Relaxed structures: Pnnm RuP2(101) on F-43m InP(100)

1 cell of RuP2(101) on 2 of InP(100), with [010] along [001]; the film is strained by +0.4% and −0.1% in the plane and +0.1% along its normal. The learned potential PET-MAD placed the film on the substrate, for up to three pairs of terminations. DFT then relaxed up to 6 Å on each side of the interface, with the rest of the substrate held and the rest of the film rigid, and the same atoms of each slab alone.

The interface (16 In, 52 P and 18 Ru atoms), relaxed in r2SCAN+rVV10:
86
Lattice="4.162 4.162 0 -4.162 4.162 0 0 0 60.48" pbc="T T F"
P 0.004 6.188 7.452
In -1.606 6.25 9.274
In 1.603 6.253 9.284
P -2.086 4.17 10.686
P 2.081 4.167 10.682
In -0.003 0.025 12.181
In -0.002 4.137 12.177
P 0 2.081 13.645
P 0 6.243 13.645
In -2.081 2.081 15.117
In 2.081 2.081 15.117
P -2.081 4.162 16.588
P 2.081 4.162 16.588
In 0 0 18.06
In 0 4.162 18.06
P 0 2.081 19.531
P 0 6.243 19.531
In -2.081 2.081 21.003
In 2.081 2.081 21.003
P -2.081 4.162 22.474
P 2.081 4.162 22.474
In 0 0 23.946
In 0 4.162 23.946
P 0 2.081 25.417
P 0 6.243 25.417
In -2.036 2.125 26.907
In 2.048 2.052 26.896
P 2.082 4.167 28.313
P -1.932 4.189 28.439
In 0.043 8.155 29.729
In 0.193 4.612 30.02
P -0.173 2.177 30.616
P -1.566 2.126 32.201
P -0.397 7.268 32.23
Ru 0.594 1.029 32.577
Ru 0.605 5.224 32.639
P 1.645 3.144 32.872
P -1.464 4.212 32.943
P -0.414 1.053 34.658
P 0.624 6.265 34.703
Ru -2.489 4.18 35.092
Ru 1.674 4.162 35.071
P -0.397 3.137 35.476
P -1.458 6.242 35.5
P -3.574 4.207 37.184
P 1.625 5.257 37.178
Ru -1.486 3.161 37.591
Ru 2.677 3.163 37.589
P 0.604 2.126 37.996
P -0.439 5.23 37.999
P -2.564 3.197 39.702
P 2.635 4.247 39.696
Ru -0.476 2.151 40.109
Ru -0.475 6.315 40.107
P 0.571 4.22 40.517
P -2.548 5.278 40.514
P -1.555 2.188 42.22
P -0.518 7.4 42.214
Ru 0.533 1.142 42.626
Ru 0.534 5.305 42.625
P 1.58 3.21 43.035
P -1.539 4.268 43.032
P -0.545 1.178 44.738
P 0.492 6.39 44.731
Ru -2.619 4.294 45.144
Ru 1.544 4.296 45.143
P -0.529 3.259 45.55
P -1.572 6.363 45.553
P 1.502 5.38 47.249
P -3.697 4.33 47.255
Ru -1.609 3.284 47.662
Ru 2.554 3.286 47.661
P 0.481 2.249 48.068
P -0.563 5.353 48.071
P -2.674 3.298 49.77
P 2.543 4.351 49.768
Ru -0.595 2.263 50.139
Ru -0.581 6.433 50.139
P 0.463 4.337 50.567
P -2.662 5.381 50.566
P -1.624 2.248 52.458
P -0.561 7.469 52.452
Ru 0.509 1.262 52.563
Ru 0.423 5.335 52.563
P 1.449 3.307 52.965
P -1.625 4.402 52.968

The strained slab of Pnnm RuP2(101) alone (36 P and 18 Ru atoms), relaxed in r2SCAN+rVV10:
54
Lattice="4.162 4.162 0 -4.162 4.162 0 0 0 34.56" pbc="T T F"
P -1.361 2.162 6.938
P -0.272 7.413 6.937
Ru 0.663 1.132 7.289
Ru 0.758 5.388 7.288
P 1.74 3.238 7.523
P -1.349 4.313 7.523
P -0.305 1.142 9.336
P 0.748 6.358 9.334
Ru 1.788 4.247 9.734
Ru -2.356 4.263 9.734
P -0.278 3.225 10.145
P -1.335 6.33 10.146
P -3.448 4.294 11.839
P 1.751 5.344 11.833
Ru -1.36 3.248 12.246
Ru 2.803 3.25 12.244
P 0.73 2.213 12.651
P -0.313 5.317 12.654
P -2.439 3.285 14.357
P 2.76 4.335 14.351
Ru -0.351 2.239 14.763
Ru -0.35 6.402 14.762
P 0.696 4.307 15.172
P -2.423 5.365 15.169
P -1.429 2.275 16.875
P -0.392 7.487 16.869
Ru 0.659 1.229 17.281
Ru 0.66 5.393 17.28
P 1.706 3.298 17.69
P -1.413 4.356 17.687
P -0.419 1.265 19.392
P 0.618 6.477 19.387
Ru -2.493 4.381 19.799
Ru 1.67 4.383 19.798
P -0.403 3.346 20.205
P -1.446 6.45 20.208
P -3.572 4.418 21.91
P 1.627 5.468 21.904
Ru -1.484 3.372 22.317
Ru 2.679 3.373 22.316
P 0.606 2.336 22.723
P -0.437 5.44 22.726
P -2.548 3.385 24.425
P 2.668 4.438 24.423
Ru -0.47 2.35 24.794
Ru -0.455 6.52 24.794
P 0.589 4.424 25.222
P -2.536 5.468 25.221
P -1.499 2.335 27.113
P -0.436 7.556 27.107
Ru 0.634 1.349 27.218
Ru 0.549 5.422 27.218
P 1.575 3.394 27.62
P -1.499 4.489 27.623

The interface (16 In, 52 P and 18 Ru atoms), relaxed in r2SCAN+rVV10:
86
Lattice="4.162 4.162 0 -4.162 4.162 0 0 0 57.6" pbc="T T F"
In -0.001 0.005 6.948
P 0.001 2.387 7.156
P 0.001 5.946 7.154
In -2.08 6.242 8.709
In 2.078 6.242 8.71
P -2.088 4.161 10.197
P 2.088 4.16 10.197
In 0 0 11.66
In 0 4.162 11.66
P 0 2.081 13.132
P 0 6.243 13.132
In -2.081 2.081 14.603
In 2.081 2.081 14.603
P -2.081 4.162 16.075
P 2.081 4.162 16.075
In 0 0 17.546
In 0 4.162 17.546
P 0 2.081 19.018
P 0 6.243 19.018
In -2.081 2.081 20.489
In 2.081 2.081 20.489
P -2.081 4.162 21.961
P 2.081 4.162 21.961
In 0 0 23.432
In 0 4.162 23.432
P 0.006 2.103 24.917
P 0.012 6.228 24.904
In -2.063 2.092 26.422
In -2.062 6.248 26.418
P -2.263 4.158 27.88
P 2.726 4.168 27.968
In 0.164 4.418 28.101
P -0.516 0.803 29.943
P 0.495 6.104 29.93
Ru -2.592 3.98 30.274
Ru 1.622 3.954 30.324
P -0.511 2.957 30.588
P -1.56 6.046 30.649
P 1.539 5.036 32.346
P -3.649 3.985 32.385
Ru -1.553 2.942 32.749
Ru 2.59 2.943 32.794
P 0.537 1.909 33.191
P -0.534 5.017 33.173
P -2.636 2.979 34.878
P 2.562 4.029 34.872
Ru -0.548 1.933 35.285
Ru -0.547 6.097 35.283
P 0.498 4.002 35.694
P -2.62 5.06 35.69
P -1.627 1.97 37.396
P -0.59 7.182 37.39
Ru 0.461 0.924 37.803
Ru 0.462 5.087 37.801
P 1.508 2.992 38.211
P -1.611 4.05 38.208
P -0.617 0.96 39.914
P 0.42 6.172 39.908
Ru -2.691 4.076 40.321
Ru 1.472 4.078 40.319
P -0.601 3.041 40.726
P -1.644 6.145 40.729
P -3.769 4.112 42.432
P 1.429 5.162 42.426
Ru -1.681 3.066 42.838
Ru 2.482 3.068 42.837
P 0.408 2.031 43.244
P -0.635 5.135 43.247
P -2.76 3.103 44.95
P 2.439 4.153 44.944
Ru -0.672 2.057 45.356
Ru -0.671 6.22 45.355
P 0.375 4.125 45.765
P -2.744 5.183 45.762
P -1.736 2.07 47.465
P -0.682 7.285 47.462
Ru 0.342 1.035 47.833
Ru 0.356 5.205 47.833
P 1.4 3.11 48.261
P -1.724 4.153 48.26
P 0.376 6.241 50.146
P -0.687 1.02 50.152
Ru 1.361 4.107 50.257
Ru -2.716 4.197 50.257
P -0.687 3.174 50.662
P -1.775 6.242 50.659
